Relaxed surfaces of Th2Y3Sn3 (P63/mcm)

Miller indices refer to the conventional cell with roughly a = 9.1 Å, c = 6.6 Å. A slab's termination, or an adsorbate's site, needn't be the most stable one. Unless it was free, the lattice is the bulk crystal's, which may come from another functional.

A (0001) slab (12 Sn, 8 Th and 12 Y atoms), relaxed in r2SCAN:
32
Lattice="9.2188 0 0 -4.6094 7.9838 0 0 0 28.6751" pbc="T T F"
Th 4.609 2.661 8.005
Sn 5.722 0.012 9.334
Sn 1.758 3.022 9.334
Sn 6.348 4.95 9.334
Y -1.18 2.05 9.718
Y 3.424 5.937 9.718
Y -2.244 7.981 9.718
Th 0 5.323 10.949
Th 4.609 2.661 11.103
Y 6.903 0.006 12.742
Y 1.163 2.003 12.742
Sn -1.734 3.067 12.717
Sn 2.821 4.948 12.717
Y 5.762 5.975 12.742
Sn -1.086 7.952 12.717
Th 4.609 2.661 14.33
Th 0 5.323 14.345
Y -1.153 2.009 15.933
Y 3.446 5.981 15.933
Y -2.294 7.978 15.933
Sn 5.696 0.031 15.958
Sn 1.789 3.035 15.958
Sn 6.344 4.917 15.958
Th 0 5.323 17.572
Th 4.609 2.661 17.726
Y 6.854 0.003 18.957
Y 1.185 2.047 18.957
Y 5.79 5.934 18.957
Sn -1.738 3.034 19.342
Sn 2.851 4.961 19.342
Sn -1.113 7.972 19.342
Th 0 5.323 20.671

A (0001) slab (12 Sn, 8 Th and 12 Y atoms), relaxed in r2SCAN with the first 16 atoms held:
32
Lattice="9.2188 0 0 -4.6094 7.9838 0 0 0 27.0433" pbc="T T F"
Y 2.257 0 11.074
Sn 5.686 0 11.074
Y -1.128 1.954 11.074
Sn 1.766 3.059 11.074
Sn -2.843 4.925 11.074
Y 3.481 6.029 11.074
Th 4.609 2.661 12.706
Th 0 5.323 12.706
Sn 3.532 0 14.338
Y 6.962 0 14.338
Y 1.128 1.954 14.338
Sn -1.766 3.059 14.338
Sn 2.843 4.925 14.338
Y -3.481 6.029 14.338
Th 4.609 2.661 15.969
Th 0 5.323 15.969
Sn 3.472 0 7.857
Sn -1.736 3.007 7.857
Sn 2.873 4.977 7.857
Y 6.847 0 8.005
Y 1.186 2.054 8.005
Y -3.423 5.93 8.005
Th 4.609 2.661 9.301
Th 0 5.323 9.301
Y 2.44 0 17.335
Y -1.22 2.113 17.335
Y 3.39 5.871 17.335
Sn 5.731 0 17.787
Sn 1.744 3.021 17.787
Sn -2.865 4.963 17.787
Th 4.609 2.661 19.106
Th 0 5.323 19.106

A (10-10) slab (12 Sn, 8 Th and 12 Y atoms), relaxed in r2SCAN with the first 12 atoms held:
32
Lattice="6.5276 0 0 0 9.2188 0 0 0 29.6331" pbc="T T F"
Sn 1.632 2.843 12.735
Sn 4.896 6.376 12.735
Th 0 0 13.133
Th 3.264 0 13.133
Y 4.896 3.481 13.839
Y 1.632 5.738 13.839
Sn 4.896 1.077 15.794
Y 1.632 2.353 15.794
Y 4.896 6.866 15.794
Sn 1.632 8.142 15.794
Y 4.896 3.481 17.748
Y 1.632 5.738 17.748
Y 4.896 2.883 7.745
Y 1.632 6.336 7.745
Sn 1.632 3.285 7.76
Sn 4.896 5.934 7.76
Y 1.632 1.244 9.953
Y 4.896 7.975 9.953
Th 0 4.609 10.464
Th 3.264 4.609 10.464
Sn 4.896 1.713 10.693
Sn 1.632 7.505 10.693
Th 0 0 18.516
Th 3.264 0 18.516
Sn 1.632 2.885 18.793
Sn 4.896 6.334 18.793
Sn 4.896 1.736 21.019
Sn 1.632 7.483 21.019
Th 0 4.609 21.084
Th 3.264 4.609 21.084
Y 1.632 1.322 21.513
Y 4.896 7.897 21.513

A (10-12) slab (24 Sn, 16 Th and 24 Y atoms), relaxed in r2SCAN:
64
Lattice="9.2188 0 0 0 17.2502 0 0 0 26.9984" pbc="T T F"
Sn 1.632 5.764 7.86
Sn 2.977 14.389 7.86
Th 0.213 8.501 8.514
Th 4.397 17.126 8.514
Y 8.106 4.822 8.624
Y 5.722 13.447 8.624
Sn 5.632 3.024 8.844
Sn 8.196 11.649 8.844
Y 2.36 3.163 9.22
Y 2.25 11.788 9.22
Th 4.453 6.109 9.353
Th 0.157 14.734 9.353
Y 7.95 1.25 10.023
Y 5.878 9.876 10.023
Sn 1.678 0.305 10.111
Sn 2.932 8.93 10.111
Sn 7.414 7.132 10.63
Sn 6.414 15.757 10.63
Y 1.14 6.181 11.274
Y 3.469 14.806 11.274
Th 4.58 1.239 11.474
Th 0.03 9.864 11.474
Sn 3.527 4.347 11.986
Y 6.88 4.357 12.03
Sn 1.082 12.972 11.986
Y 6.948 12.982 12.03
Th 4.644 7.408 12.48
Th 9.184 16.034 12.48
Y 1.143 2.485 12.739
Y 3.466 11.111 12.739
Sn 7.427 1.522 13.185
Sn 6.402 10.147 13.185
Sn 1.792 8.358 13.814
Sn 2.817 16.983 13.814
Y 8.075 7.395 14.259
Y 5.753 16.02 14.259
Th 4.574 2.472 14.518
Th 0.035 11.097 14.518
Y 2.339 5.524 14.968
Sn 5.692 5.533 15.013
Y 2.27 14.149 14.968
Sn 8.136 14.158 15.013
Th 9.189 0.016 15.525
Th 4.639 8.641 15.525
Y 8.079 3.699 15.724
Y 5.75 12.324 15.724
Sn 1.805 2.749 16.368
Sn 2.804 11.374 16.368
Sn 6.287 0.95 16.887
Sn 7.541 9.575 16.887
Y 3.341 0.005 16.975
Y 1.269 8.63 16.975
Th 4.766 3.771 17.645
Th 9.062 12.397 17.645
Y 6.859 6.717 17.778
Y 6.969 15.342 17.778
Sn 3.587 6.856 18.154
Sn 1.023 15.481 18.154
Y 1.113 5.058 18.374
Y 3.497 13.683 18.374
Th 9.006 1.379 18.484
Th 4.822 10.004 18.484
Sn 7.586 4.116 19.139
Sn 6.242 12.741 19.139

A (11-22) slab (24 Sn, 16 Th and 24 Y atoms), relaxed in r2SCAN:
64
Lattice="11.2959 0 0 0 15.9675 0 0 0 25.0298" pbc="T T F"
Sn 7.676 0 8.014
Sn 6.992 4.928 8.188
Sn 6.992 11.039 8.188
Y 2.001 2.013 8.256
Y 2.001 13.955 8.256
Th 9.245 2.701 8.475
Th 9.245 13.267 8.475
Th 3.776 5.207 8.551
Th 3.776 10.761 8.551
Sn 0.543 4.868 8.713
Sn 0.543 11.1 8.713
Y 6.598 7.984 8.766
Y 0.835 7.984 8.923
Sn 11.175 0 9.163
Y 5.71 1.952 9.35
Y 5.71 14.015 9.35
Sn 3.73 7.984 10.241
Y 9.424 5.844 10.517
Y 9.424 10.124 10.517
Sn 3.294 3.081 10.932
Sn 3.294 12.887 10.932
Y 2.825 0 11.241
Th 0.002 2.624 11.18
Th 5.636 5.4 11.16
Th 5.636 10.568 11.16
Th 0.002 13.343 11.18
Y 8.403 0 11.271
Sn 8.016 3.049 11.493
Sn 8.016 12.918 11.493
Y 1.902 5.96 11.817
Sn 7.593 7.984 11.829
Y 1.902 10.008 11.817
Sn 11.257 0 13.201
Y 5.652 2.024 13.213
Y 5.652 13.944 13.213
Sn 10.834 4.934 13.537
Sn 10.834 11.033 13.537
Y 4.73 7.984 13.789
Y 10.447 7.984 13.758
Th 1.918 2.584 13.87
Th 7.552 5.36 13.85
Th 7.552 10.608 13.85
Th 1.918 13.383 13.87
Sn 4.261 4.903 14.097
Sn 4.261 11.064 14.097
Y 9.426 2.14 14.513
Y 9.426 13.828 14.513
Sn 3.825 0 14.788
Y 1.844 6.031 15.68
Y 1.844 9.936 15.68
Sn 7.675 7.984 15.867
Y 6.719 0 16.107
Y 0.957 0 16.264
Sn 7.012 3.116 16.317
Sn 7.012 12.851 16.317
Th 3.778 2.777 16.478
Th 3.778 13.19 16.478
Th 9.606 5.283 16.555
Th 9.606 10.685 16.555
Sn 0.563 3.056 16.841
Y 5.553 5.971 16.774
Y 5.553 9.997 16.774
Sn 0.563 12.912 16.841
Sn 11.174 7.984 17.016
